Relaxed point defects in HfTi3O8 (C222)

Each is one defect in a periodic cell, named by the atoms that it adds and removes. Nearby atoms may have rearranged, and its site needn't be the most stable one. Unless it was free, the lattice is the bulk crystal's, which may come from another functional.

Ti in place of one O atom (Hf6O47Ti19, charge +6), loosely relaxed in r2SCAN:
72
Lattice="0 -9.8732 0 0 0 10.8312 -8.1133 -4.9366 5.4156" pbc="T T T"
Ti -1.235 -7.433 1.307
O -1.21 -5.447 1.276
O -1.245 -9.392 1.416
Ti -2.601 -9.871 2.607
O -2.637 -2.127 2.592
O -2.628 -7.819 2.666
Ti -0.255 -5.08 2.806
O -3.966 -9.424 3.892
Ti -3.888 -7.413 3.967
O -4.083 -5.447 3.981
O -1.45 -4.375 3.971
O -1.48 -10.389 4.076
Ti -1.721 -2.412 4.122
Hf -5.261 -9.965 5.188
O -5.391 -12.024 5.349
O -8.072 -12.714 5.396
O -0.003 -7.877 5.44
O -2.708 -7.045 5.396
O -5.391 -7.953 5.451
Hf -2.77 -4.982 5.469
O -2.806 -2.814 5.464
Hf -0.061 -0.053 5.476
Ti -6.711 -7.219 6.442
O -6.643 -5.386 6.673
O -1.249 -5.445 6.707
Ti -4.222 -12.325 6.84
O -1.473 -9.434 6.795
Ti -1.323 -7.416 6.789
O -4.279 -10.354 6.907
O -4.091 -4.468 6.852
O -7.745 -8.268 7.678
O -0.097 -2.868 7.987
O -5.467 -12.83 8.145
Ti -2.785 -9.917 8.084
O -2.726 -7.785 8.062
O -0.004 -7 8.1
Ti -0.014 -4.967 8.097
Ti -5.372 -4.937 8.122
O -2.775 -2.03 8.056
O -8.07 -11.879 8.241
O -5.563 -7.037 8.21
Ti -6.744 -7.925 9.34
O -1.354 -4.444 9.333
O -1.471 -10.355 9.402
O -6.805 -9.83 9.44
O -4.08 -5.478 9.401
O -6.788 -4.543 9.424
Ti -1.453 -2.463 9.35
Ti -6.78 -12.547 9.515
O -4.001 -9.364 9.468
Ti -3.826 -7.436 9.459
O -8.008 -7.148 10.44
Hf -0.03 -9.855 10.69
O -5.478 -7.807 10.749
O -5.475 -11.961 10.771
O -2.646 -7.069 10.836
Hf -2.676 -4.93 10.77
O -2.729 -2.864 10.753
Hf -5.313 -9.962 10.926
O -3.891 -10.416 12.184
O -6.742 -5.534 12.198
O -4.08 -4.491 12.18
Ti -4.045 -2.548 12.16
O -6.668 -9.42 12.336
Ti -6.694 -7.463 12.432
O -5.379 -12.759 13.488
Ti -5.399 -4.94 13.507
O -5.402 -7.053 13.612
O -6.754 -4.447 14.739
Ti -6.746 -12.353 14.79
O -6.878 -10.359 14.927
O -8.085 -7.012 16.081

Ti in place of one O atom (Hf6O47Ti19, charge +3, atomic moments summing to 0.9 μB), loosely relaxed in r2SCAN:
72
Lattice="0 -9.8732 0 0 0 10.8312 -8.1133 -4.9366 5.4156" pbc="T T T"
O -0.115 -2.092 0.105
O -1.408 -9.389 1.342
Ti -1.413 -7.427 1.263
O -1.507 -5.454 1.363
Ti -0.06 -5.082 2.499
O -2.585 -2.115 2.542
Ti -2.697 -9.771 2.692
O -2.704 -7.818 2.675
O -0.001 -7.006 2.662
O -3.955 -5.37 3.918
O -1.413 -10.257 4.031
O -3.998 -9.35 4.033
O -1.024 -4.207 4.024
Ti -1.579 -2.292 4.028
Ti -3.979 -7.391 4.097
O -5.44 -11.948 5.412
Hf -5.419 -9.867 5.372
O -0.004 -7.723 5.408
O -2.66 -6.96 5.375
Hf -8.092 -4.948 5.414
Hf -2.631 -4.859 5.366
O -2.745 -2.774 5.375
O -5.331 -7.771 5.493
O -7.007 -9.419 6.572
Ti -6.782 -7.46 6.692
O -4.06 -4.417 6.742
Ti -4.089 -12.289 6.778
O -4.077 -10.33 6.833
O -1.385 -9.361 6.817
Ti -1.387 -7.383 6.828
O -6.663 -5.458 6.828
O -1.316 -5.399 6.786
O -2.845 -7.819 8.018
O -5.406 -12.723 8.107
Ti -2.697 -9.908 8.115
O -0.056 -7.003 8.141
Ti -0.003 -4.949 8.101
Ti -5.429 -4.755 8.057
O -2.693 -2.037 8.082
O -5.817 -7.404 8.368
O -4.186 -5.529 9.265
O -1.326 -10.368 9.389
O -6.721 -10.208 9.369
Ti -4.084 -7.499 9.404
O -1.332 -4.472 9.399
O -6.743 -4.374 9.428
Ti -6.836 -12.302 9.47
O -3.938 -9.456 9.52
Ti -1.401 -2.465 9.464
Ti -7.128 -8.229 9.573
O -8.047 -6.99 10.722
Hf -2.8 -4.977 10.693
O -2.78 -2.883 10.734
O -5.426 -11.983 10.835
O -5.479 -7.838 10.81
O -0.013 -7.775 10.805
O -2.772 -7.078 10.751
Hf -8.092 -14.749 10.86
Hf -5.31 -9.968 10.93
O -6.889 -9.358 12.103
O -4.169 -4.483 12.114
Ti -4.061 -2.55 12.179
O -6.75 -5.432 12.274
O -4.057 -10.397 12.364
Ti -6.717 -7.374 12.409
O -5.365 -12.783 13.553
O -8.083 -7.815 13.591
O -5.387 -7.001 13.606
Ti -5.377 -4.908 13.561
O -6.708 -10.367 14.708
Ti -6.761 -12.342 14.853
O -6.682 -4.46 14.877

Ti in place of one O atom (Hf6O47Ti19, charge +5, atomic moments summing to 0.9 μB), loosely relaxed in r2SCAN:
72
Lattice="0 -9.8732 0 0 0 10.8312 -8.1133 -4.9366 5.4156" pbc="T T T"
O -0.062 -2.103 0.056
O -1.329 -9.347 1.345
Ti -1.31 -7.406 1.261
Ti -1.086 -3.202 1.297
O -1.337 -5.261 1.379
O -2.114 -2.264 2.502
Ti -2.593 -9.796 2.666
O -2.661 -7.845 2.668
O -0.045 -7.045 2.734
Ti -0.054 -5.17 2.942
O -3.99 -9.424 3.943
Ti -3.934 -7.368 3.963
O -4.005 -5.423 3.966
O -1.482 -10.351 4.101
O -1.238 -4.33 4.102
Ti -1.463 -2.395 4.371
Hf -5.293 -9.908 5.271
O -5.433 -11.962 5.42
O -5.357 -7.851 5.361
O -2.69 -7.021 5.405
Hf -2.737 -4.947 5.476
O -2.811 -2.796 5.452
Ti -6.47 -7.222 6.634
O -6.703 -5.354 6.732
Ti -4.237 -12.326 6.849
O -1.446 -9.389 6.792
Ti -1.371 -7.401 6.828
O -1.325 -5.421 6.83
O -4.134 -4.436 6.813
O -4.192 -10.316 6.899
O -7.351 -8.754 7.295
Ti -2.747 -9.849 8.097
O -2.727 -7.815 8.127
O -5.429 -6.994 8.12
Ti -5.45 -4.894 8.134
O -0.003 -2.869 8.074
O -2.773 -2.052 8.075
O -5.453 -12.769 8.18
Ti -1.4 -2.457 9.213
O -1.383 -10.377 9.361
Ti -4.098 -7.475 9.432
O -4.176 -5.452 9.396
O -6.811 -4.484 9.404
O -1.331 -4.442 9.413
Ti -6.807 -12.407 9.527
O -6.736 -10.431 9.515
O -4.006 -9.409 9.479
Hf -0.007 -9.842 10.724
Hf -2.796 -5.04 10.701
O -2.696 -7.062 10.81
O -8.072 -7.042 10.801
Hf -8.109 -14.805 10.886
O -8.097 -12.724 10.875
O -5.374 -12.044 10.87
Hf -5.345 -9.906 10.913
O -5.39 -7.821 10.853
O -2.593 -2.907 10.863
Ti -6.672 -7.416 12.231
O -6.707 -5.436 12.233
O -4.104 -4.49 12.169
Ti -4.144 -2.543 12.163
O -3.898 -10.491 12.291
O -6.716 -9.41 12.309
O -8.061 -11.926 13.51
Ti -8.106 -9.891 13.539
Ti -5.376 -4.961 13.527
O -5.262 -12.73 13.619
O -5.379 -6.99 13.558
Ti -6.747 -12.327 14.82
O -6.713 -4.432 14.789
O -6.868 -10.336 14.95
O -8.102 -12.695 16.21

One interstitial Ti atom (Hf16O128Ti49, charge +4), loosely relaxed in r2SCAN:
193
Lattice="-10.8178 9.8732 0 -10.8178 -9.8732 0 0 9.8732 10.8312" pbc="T T T"
Hf -10.82 -9.833 0.002
O -10.795 -7.752 0.027
O -13.485 -7.02 0.009
Hf -13.51 -4.895 0.009
O -5.404 -2.084 -0.001
Hf -10.817 -0.021 0.014
Hf -5.426 -0.025 0.014
O -16.224 2.116 0.005
O -10.822 2.088 0.008
O -8.126 2.863 0.022
Hf -8.134 4.935 0.031
O -13.504 7.062 0.004
O -5.415 2.094 0.053
Ti -17.606 2.478 1.348
Ti -12.146 2.498 1.331
O -12.124 -5.392 1.398
O -14.904 -4.436 1.405
O -9.489 -4.438 1.406
Ti -14.889 -2.453 1.37
Ti -9.461 -2.468 1.375
O -14.854 -0.471 1.394
O -9.443 -0.485 1.413
O -4.022 -0.467 1.404
O -17.631 0.505 1.375
O -12.208 0.487 1.408
O -6.812 0.487 1.397
O -1.381 0.506 1.413
Ti -6.79 2.488 1.437
Ti -1.308 2.487 1.429
O -17.536 4.48 1.406
O -12.104 4.472 1.365
O -6.732 4.469 1.411
O -14.898 5.441 1.389
O -9.489 5.476 1.406
Ti -14.85 7.419 1.374
Ti -9.451 7.469 1.37
O -9.433 9.424 1.396
O -10.827 -6.968 2.732
Ti -10.813 -4.881 2.719
O -10.819 -2.866 2.711
O -13.514 -2.028 2.694
O -8.108 -2.05 2.71
Ti -18.939 0.045 2.704
Ti -13.514 -0.037 2.693
Ti -8.129 -0.02 2.705
Ti -2.72 0.036 2.706
O -18.947 2.077 2.696
O -13.497 2.087 2.668
O -8.112 2.063 2.721
O -2.707 2.083 2.703
O -16.267 2.867 2.712
O -10.807 2.912 2.7
O -5.415 2.904 2.717
Ti -10.78 4.928 2.673
Ti -16.225 4.997 2.696
Ti -5.401 4.956 2.71
O -16.231 6.993 2.702
O -5.414 7.023 2.688
O -10.808 7.077 2.686
O -13.539 7.831 2.735
O -8.105 7.843 2.688
Ti -14.856 2.47 3.804
O -14.831 4.445 3.939
O -12.136 -4.429 4.024
Ti -12.175 -2.455 4.048
Ti -6.757 -2.451 4.044
O -6.807 -0.466 4.009
O -14.884 0.521 3.978
O -9.444 0.493 4.02
O -4.024 0.513 4.016
Ti -20.316 2.483 4.016
Ti -9.425 2.488 4.02
Ti -4.048 2.5 4.046
O -20.305 4.477 4.021
O -9.482 4.473 4.001
O -4.089 4.481 4.017
O -12.084 5.467 3.952
O -6.72 5.453 4.012
Ti -6.782 7.42 4
Ti -12.101 7.467 3.958
O -12.211 9.417 4.017
O -6.809 9.427 3.998
O -9.447 10.378 4.011
O -12.24 -0.459 4.053
O -17.482 5.423 4.074
Hf -13.415 4.987 5.309
O -10.813 -2.078 5.414
Hf -10.82 -0.015 5.419
Hf -5.444 0.058 5.383
O -10.79 2.106 5.416
O -5.416 2.132 5.412
O -18.928 2.845 5.397
O -13.54 2.817 5.431
O -8.117 2.869 5.413
O -2.705 2.869 5.422
Hf -18.924 4.971 5.418
Hf -8.103 4.962 5.41
Hf -2.703 4.959 5.419
O -18.928 7.037 5.405
O -8.124 7.063 5.397
O -2.713 7.059 5.414
O -16.227 7.831 5.418
O -10.847 7.795 5.419
O -5.411 7.817 5.404
Hf -10.827 9.902 5.423
Hf -5.434 9.853 5.395
O -10.807 11.993 5.428
O -16.107 2.155 5.545
O -13.598 6.961 5.498
O -12.045 4.452 6.732
O -9.437 -0.469 6.832
O -6.799 0.512 6.814
Ti -11.94 2.49 6.806
Ti -6.759 2.502 6.798
Ti -14.895 2.87 6.792
O -6.719 4.481 6.807
O -14.891 4.727 6.788
O -20.311 5.433 6.823
O -9.48 5.444 6.814
O -4.089 5.456 6.815
Ti -20.276 7.416 6.802
Ti -9.466 7.422 6.765
Ti -4.075 7.42 6.775
Ti -14.847 7.6 6.769
O -9.453 9.401 6.819
O -14.843 9.457 6.802
O -4.042 9.46 6.814
O -12.214 10.384 6.812
O -6.859 10.38 6.766
Ti -7.012 12.314 6.834
Ti -12.17 12.372 6.794
O -12.131 14.353 6.817
O -12.182 0.531 6.873
O -17.612 4.419 6.902
O -13.652 2.199 8.002
O -16.115 6.842 8.017
Ti -8.113 0.032 8.11
O -8.118 2.08 8.123
O -16.23 2.771 8.129
O -5.409 2.908 8.123
Ti -10.797 5.006 8.131
Ti -5.406 4.954 8.118
O -10.818 6.996 8.124
O -5.409 7.023 8.112
O -18.88 7.822 8.088
O -8.124 7.84 8.126
O -13.525 7.868 8.126
O -2.704 7.867 8.113
Ti -8.145 9.826 8.148
Ti -2.698 9.795 8.133
O -13.514 11.956 8.137
O -10.828 12.778 8.142
Ti -10.816 14.829 8.119
O -10.803 16.893 8.125
O -10.817 2.876 8.179
Ti -16.31 4.992 8.214
Ti -13.489 9.94 8.16
O -8.176 11.945 8.16
O -9.502 4.486 9.433
O -12.193 5.428 9.372
O -6.719 5.442 9.424
Ti -12.181 7.423 9.448
Ti -6.746 7.414 9.443
O -17.605 9.4 9.418
O -12.202 9.42 9.437
O -6.761 9.411 9.397
O -1.374 9.416 9.439
O -14.847 10.383 9.424
O -14.904 14.353 9.424
O -12.136 15.327 9.42
O -9.408 0.506 9.45
Ti -9.422 2.48 9.493
O -14.991 4.426 9.516
O -17.581 5.443 9.465
Ti -17.623 7.446 9.487
O -9.429 10.353 9.452
O -3.961 10.392 9.481
Ti -14.884 12.373 9.451
Ti -9.522 12.372 9.501
O -9.518 14.343 9.46
Ti -12.129 17.292 9.474
Ti -4.061 12.333 9.704
O -8.1 2.878 10.825
Hf -8.103 4.982 10.83
O -13.518 7.043 10.825
O -8.107 7.056 10.827
O -16.205 7.789 10.779
O -10.824 7.779 10.823
Hf -16.222 9.897 10.824
O -13.514 12.742 10.829
Hf -13.519 14.835 10.818
O -8.1 16.948 10.811
O -10.799 17.68 10.819

One O vacancy (Hf16O127Ti48, charge +2), loosely relaxed in r2SCAN:
191
Lattice="-10.8178 9.8732 0 -10.8178 -9.8732 0 0 9.8732 10.8312" pbc="T T T"
O -8.14 -7.002 0.028
Hf -8.139 -4.95 0.029
O -16.218 -2.092 0.007
Hf -16.228 0 -0.001
Hf -5.409 0.001 0.002
O -8.113 2.845 0.004
O -13.525 7.028 -0.001
O -10.85 -2.077 0.102
Ti -9.293 -2.362 1.208
O -9.384 -0.428 1.347
Ti -1.411 2.407 1.321
O -12.153 -5.473 1.384
O -14.909 -4.448 1.387
Ti -14.866 -2.465 1.37
O -14.84 -0.478 1.409
O -4.035 -0.494 1.403
O -1.404 0.444 1.38
O -17.616 0.477 1.394
O -12.187 0.501 1.418
O -6.787 0.486 1.406
Ti -17.574 2.461 1.39
Ti -12.168 2.494 1.378
Ti -6.753 2.476 1.374
O -17.608 4.467 1.447
O -12.139 4.471 1.395
O -6.714 4.462 1.397
O -14.93 5.412 1.393
O -9.497 5.413 1.395
Ti -14.881 7.396 1.378
Ti -9.46 7.393 1.375
O -9.433 9.379 1.403
O -9.628 -4.26 1.525
O -10.818 -7.054 2.707
Ti -10.817 -5.177 2.706
O -13.413 -2.039 2.653
Ti -13.532 0.044 2.69
Ti -8.105 0.041 2.724
O -18.924 2.03 2.721
O -2.71 2.031 2.697
O -13.531 2.069 2.7
O -8.102 2.068 2.716
O -16.232 2.892 2.703
O -10.818 2.898 2.706
O -5.402 2.894 2.716
Ti -16.236 4.94 2.715
Ti -10.817 4.947 2.704
Ti -5.398 4.943 2.706
O -16.275 6.997 2.68
O -10.816 6.991 2.706
O -5.361 6.999 2.738
O -13.54 7.803 2.715
O -8.096 7.802 2.701
Ti -13.531 9.849 2.712
Ti -8.105 9.848 2.704
O -8.226 -2.043 2.763
O -12.004 -4.254 3.886
Ti -6.771 -2.469 4.047
O -6.796 -0.482 4.004
O -14.847 0.486 4.009
O -9.45 0.501 3.993
O -4.02 0.479 4.02
Ti -14.878 2.476 4.044
Ti -9.468 2.495 4.033
Ti -4.059 2.463 4.028
O -20.301 4.401 4.03
O -14.918 4.461 4.021
O -9.495 4.471 4.016
O -4.023 4.47 3.97
O -17.546 5.422 4.029
O -12.136 5.413 4.015
O -6.706 5.413 4.025
Ti -12.171 7.394 4.035
Ti -6.757 7.396 4.039
O -12.201 9.38 4.01
O -6.782 9.379 4.012
O -9.416 10.318 4.033
O -12.249 -0.424 4.064
Ti -9.409 12.282 4.092
Ti -12.345 -2.356 4.207
O -10.789 -2.074 5.316
Hf -16.225 -0.001 5.413
Hf -10.799 0.034 5.423
Hf -5.409 -0.001 5.414
O -16.223 2.089 5.419
O -10.809 2.111 5.422
O -5.395 2.094 5.419
O -18.917 2.822 5.429
O -13.519 2.845 5.413
O -8.112 2.849 5.417
O -2.676 2.874 5.39
Hf -18.923 4.93 5.429
Hf -13.52 4.936 5.417
Hf -8.112 4.943 5.418
Hf -2.674 4.926 5.389
O -18.931 7.023 5.422
O -13.526 7.027 5.415
O -8.112 7.028 5.419
O -2.74 7.05 5.432
O -16.235 7.78 5.405
O -10.825 7.762 5.432
O -5.412 7.774 5.441
Hf -10.824 9.85 5.422
O -10.804 11.944 5.424
O -9.435 -0.484 6.815
O -12.197 0.482 6.819
O -6.809 0.483 6.802
Ti -12.173 2.474 6.797
Ti -6.771 2.462 6.785
O -17.542 4.444 6.819
O -12.14 4.46 6.827
O -6.725 4.454 6.818
O -20.308 5.424 6.815
O -14.911 5.417 6.812
O -9.493 5.411 6.835
O -4.06 5.392 6.785
Ti -20.268 7.408 6.797
Ti -14.876 7.398 6.787
Ti -9.466 7.395 6.799
Ti -4.109 7.406 6.847
O -14.848 9.388 6.819
O -9.434 9.379 6.825
O -4.021 9.38 6.815
O -6.793 10.345 6.818
O -12.21 10.353 6.813
Ti -12.157 12.337 6.8
Ti -6.746 12.326 6.81
O -12.088 14.343 6.753
Ti -13.514 0.002 8.124
O -13.521 2.049 8.121
O -8.108 2.059 8.137
O -16.226 2.875 8.122
O -10.809 2.893 8.128
O -5.409 2.878 8.123
Ti -16.226 4.941 8.12
Ti -10.822 4.94 8.135
Ti -5.409 4.882 8.124
O -5.41 6.944 8.125
O -16.225 6.989 8.121
O -18.937 7.817 8.123
O -13.517 7.815 8.122
O -8.097 7.807 8.127
O -2.722 7.806 8.122
Ti -18.928 9.873 8.127
Ti -13.526 9.87 8.118
Ti -8.121 9.876 8.123
O -13.526 11.93 8.111
O -8.112 11.922 8.127
O -10.825 12.766 8.122
Ti -10.813 14.814 8.118
O -10.842 16.87 8.082
O -10.794 6.996 8.168
O -9.426 0.48 9.432
Ti -14.889 2.455 9.434
Ti -9.476 2.464 9.449
O -14.91 4.445 9.423
O -17.54 5.418 9.429
O -12.146 5.422 9.434
Ti -6.711 7.409 9.4
Ti -1.354 7.394 9.45
O -17.604 9.39 9.422
O -12.2 9.387 9.429
O -6.796 9.381 9.431
O -1.385 9.378 9.422
O -4.026 10.346 9.426
O -14.828 10.354 9.442
O -9.438 10.356 9.427
O -14.911 14.325 9.429
O -9.492 14.334 9.422
O -12.144 15.284 9.414
O -9.544 4.47 9.495
O -6.757 5.393 9.462
Ti -17.573 7.4 9.452
Ti -12.187 7.405 9.451
Ti -14.864 12.332 9.458
Ti -9.458 12.349 9.452
O -10.83 2.07 10.824
O -13.538 2.823 10.818
Hf -13.535 4.93 10.819
O -13.524 7.024 10.826
O -8.078 7.048 10.816
O -5.408 7.775 10.808
Hf -10.837 9.905 10.822
O -16.238 11.967 10.829
O -10.824 11.983 10.825
O -5.41 11.963 10.829
O -13.525 12.721 10.829
Hf -13.527 14.816 10.83
Hf -8.107 14.81 10.829
O -8.105 16.901 10.829
O -10.81 17.635 10.815
Hf -10.812 19.723 10.825

One Hf vacancy (Hf15O128Ti48, charge -4), relaxed in r2SCAN:
191
Lattice="-10.8178 9.8732 0 -10.8178 -9.8732 0 0 9.8732 10.8312" pbc="T T T"
O -10.818 -7.481 0.001
O -8.09 -7.058 0.003
Hf -13.504 -4.979 0.027
O -13.512 -2.871 0.004
O -16.206 -2.089 -0.001
O -10.818 -2.092 0.001
O -5.43 -2.088 0.002
Hf -16.225 0 0
Hf -10.818 0 0.001
Hf -5.411 0 0.001
O -16.206 2.089 0.001
O -10.818 2.093 0.001
O -5.43 2.089 0
O -8.122 2.872 0.003
Hf -8.132 4.98 0.026
O -13.546 7.058 0.003
O -10.818 7.482 0
Ti -1.272 2.307 1.289
Ti -9.547 7.564 1.289
O -12.168 -5.411 1.446
O -14.92 -4.463 1.388
O -9.507 -4.482 1.39
Ti -14.876 -2.481 1.375
Ti -9.467 -2.497 1.378
O -14.831 -0.479 1.397
O -9.433 -0.491 1.396
O -4.036 -0.481 1.403
O -17.6 0.479 1.402
O -12.203 0.49 1.395
O -6.805 0.479 1.397
O -1.398 0.482 1.415
Ti -17.601 2.453 1.38
Ti -12.17 2.496 1.378
Ti -6.76 2.48 1.376
O -17.546 4.454 1.393
O -12.128 4.481 1.389
O -6.718 4.463 1.389
O -14.907 5.418 1.394
O -9.469 5.409 1.445
Ti -14.852 7.418 1.38
O -9.423 9.391 1.416
O -10.822 -7.014 2.725
Ti -10.85 -4.979 2.687
O -10.821 -2.893 2.697
O -8.116 -2.061 2.7
O -13.514 -2.049 2.7
Ti -13.519 0.003 2.707
Ti -8.116 -0.004 2.707
Ti -2.653 0.041 2.658
O -8.122 2.048 2.7
O -18.928 2.074 2.711
O -13.52 2.06 2.701
O -2.73 2.062 2.728
O -16.22 2.89 2.705
O -10.816 2.892 2.698
O -5.426 2.888 2.712
Ti -16.227 4.936 2.692
Ti -5.41 4.937 2.725
Ti -10.786 4.98 2.687
O -16.235 6.981 2.704
O -10.814 7.012 2.726
O -5.392 6.987 2.712
O -13.527 7.798 2.713
O -8.089 7.808 2.725
Ti -8.167 9.832 2.656
O -12.122 -4.457 4.037
Ti -12.162 -2.479 4.038
Ti -6.761 -2.481 4.04
O -12.202 -0.477 4.01
O -6.797 -0.489 4.011
O -14.839 0.486 4.012
O -9.432 0.477 4.011
O -4.028 0.474 4.024
Ti -4.039 2.435 4.021
Ti -20.285 2.459 4.012
Ti -14.875 2.478 4.04
Ti -9.474 2.478 4.038
O -20.318 4.445 4.015
O -14.906 4.467 4.015
O -9.513 4.458 4.035
O -4.087 4.461 4.012
O -17.546 5.404 4.017
O -12.137 5.427 4.014
O -6.732 5.414 4.01
Ti -12.169 7.413 4.013
Ti -6.78 7.441 4.02
O -12.205 9.392 4.027
O -6.789 9.397 4.023
O -9.429 10.353 4.028
O -10.817 -2.088 5.399
Hf -10.818 0 5.417
Hf -5.409 0.009 5.416
O -16.227 2.1 5.416
O -10.818 2.088 5.4
O -5.409 2.085 5.416
O -18.93 2.846 5.429
O -13.524 2.846 5.404
O -8.113 2.848 5.401
O -2.706 2.848 5.432
Hf -18.947 4.936 5.416
Hf -13.506 4.936 5.416
Hf -8.102 4.938 5.415
Hf -2.716 4.938 5.417
O -18.931 7.026 5.403
O -13.523 7.026 5.43
O -8.113 7.028 5.431
O -2.705 7.028 5.401
O -16.227 7.771 5.416
O -10.819 7.786 5.433
O -5.409 7.785 5.416
Hf -10.818 9.873 5.415
Hf -5.409 9.863 5.416
O -10.818 11.961 5.432
O -9.431 -0.481 6.805
O -12.207 0.48 6.804
O -6.791 0.474 6.808
Ti -6.779 2.435 6.81
Ti -12.169 2.459 6.819
O -12.136 4.445 6.817
O -17.547 4.467 6.817
O -6.73 4.461 6.82
O -20.317 5.427 6.818
O -14.908 5.404 6.815
O -9.514 5.416 6.795
O -4.086 5.414 6.822
Ti -20.285 7.413 6.819
Ti -14.875 7.392 6.791
Ti -9.474 7.394 6.794
Ti -4.038 7.441 6.811
O -14.839 9.384 6.82
O -9.434 9.396 6.823
O -4.028 9.398 6.809
O -12.204 10.35 6.821
O -6.798 10.36 6.82
Ti -12.162 12.351 6.794
Ti -6.761 12.352 6.791
O -12.123 14.331 6.797
O -13.526 2.074 8.121
O -8.087 2.062 8.105
O -16.234 2.89 8.128
O -10.814 2.86 8.107
O -5.392 2.888 8.12
Ti -16.227 4.937 8.14
Ti -10.785 4.894 8.145
Ti -5.408 4.937 8.108
O -16.218 6.981 8.129
O -10.815 6.981 8.136
O -5.426 6.987 8.12
O -18.927 7.798 8.12
O -13.52 7.812 8.132
O -8.122 7.825 8.133
O -2.729 7.809 8.108
Ti -13.519 9.869 8.126
Ti -8.117 9.877 8.126
O -13.513 11.921 8.133
O -8.115 11.933 8.132
O -10.82 12.765 8.134
Ti -10.85 14.853 8.146
O -10.822 16.886 8.106
Ti -8.165 0.041 8.174
Ti -2.651 9.832 8.176
O -9.421 0.482 9.416
O -14.907 4.454 9.439
O -9.468 4.463 9.386
O -17.547 5.418 9.438
O -12.13 5.391 9.442
O -6.716 5.411 9.444
O -17.599 9.392 9.429
O -12.203 9.383 9.436
O -6.805 9.394 9.435
O -1.395 9.391 9.416
O -14.831 10.352 9.434
O -9.433 10.363 9.437
O -4.036 10.353 9.43
O -14.918 14.336 9.443
O -9.507 14.355 9.443
O -12.167 15.282 9.387
Ti -9.547 2.307 9.542
Ti -14.853 2.453 9.451
Ti -17.601 7.418 9.451
Ti -12.169 7.376 9.453
Ti -6.76 7.392 9.456
Ti -1.272 7.564 9.541
Ti -14.876 12.353 9.456
Ti -9.467 12.369 9.453
O -13.546 2.815 10.829
Hf -8.132 4.894 10.806
O -8.123 7.002 10.828
O -13.514 12.745 10.83
Hf -13.503 14.853 10.806
O -8.09 16.931 10.829
